Relaxed structures from a DFT study of the gas-phase oxygen transfer Rh(acac)(CO) + N2O → RhO(acac)(CO) + N2; acac: acetylacetonate

They can include metastable forms and fragments. Learned potentials proposed many of the starting structures.

A free molecule (6 C, 7 H, 4 O and 1 Rh atoms, triplet), relaxed in ωB97X-D3(BJ):
18
pbc="F F F"
Rh 1.87 -0.048 1.285
C -1.791 2.001 0.214
H -1.33 2.976 -0.007
H -2.207 2.06 1.231
H -2.6 1.807 -0.502
C -0.723 0.937 0.183
O 0.24 1.129 1.006
C -0.841 -0.143 -0.698
H -1.719 -0.174 -1.343
C 0.092 -1.195 -0.817
C -0.16 -2.301 -1.813
H 0.686 -2.344 -2.516
H -0.188 -3.262 -1.277
H -1.095 -2.162 -2.37
O 1.163 -1.315 -0.148
C 2.49 1.18 2.629
O 2.835 1.915 3.417
O 3.278 -1.059 1.527

A free molecule (6 C, 7 H, 4 O and 1 Rh atoms, singlet), relaxed in ωB97X-D3(BJ):
18
pbc="F F F"
Rh 0.838 -1.654 1.306
C -0.088 -0.254 -2.681
H 0.918 -0.402 -3.103
H -0.699 -1.119 -2.982
H -0.526 0.665 -3.091
C 0.011 -0.225 -1.177
O 0.52 -1.284 -0.66
C -0.434 0.895 -0.471
H -0.845 1.723 -1.047
C -0.393 1.037 0.934
C -0.914 2.304 1.567
H -1.731 2.045 2.258
H -1.275 3.028 0.825
H -0.111 2.758 2.167
O 0.052 0.177 1.752
C 1.568 -3.364 0.842
O 1.995 -4.368 0.541
O 1.112 -1.962 3.021

The reactants' complex (6 C, 7 H, 2 N, 4 O and 1 Rh atoms, singlet), relaxed in ωB97X-D3(BJ):
20
pbc="F F F"
Rh -1.507 0.063 0.968
C 1.045 1.644 -2.139
H 2.021 1.337 -2.538
H 1.113 2.675 -1.76
H 0.301 1.641 -2.95
C 0.564 0.742 -1.027
O -0.565 1.057 -0.534
C 1.36 -0.344 -0.624
H 2.308 -0.489 -1.142
C 1.038 -1.26 0.392
C 2.002 -2.379 0.712
H 1.487 -3.343 0.583
H 2.898 -2.356 0.079
H 2.298 -2.305 1.769
O -0.014 -1.262 1.109
C -2.381 -0.826 2.333
O -2.908 -1.388 3.178
N -2.949 1.432 0.755
N -3.67 2.249 0.533
O -4.441 3.113 0.304
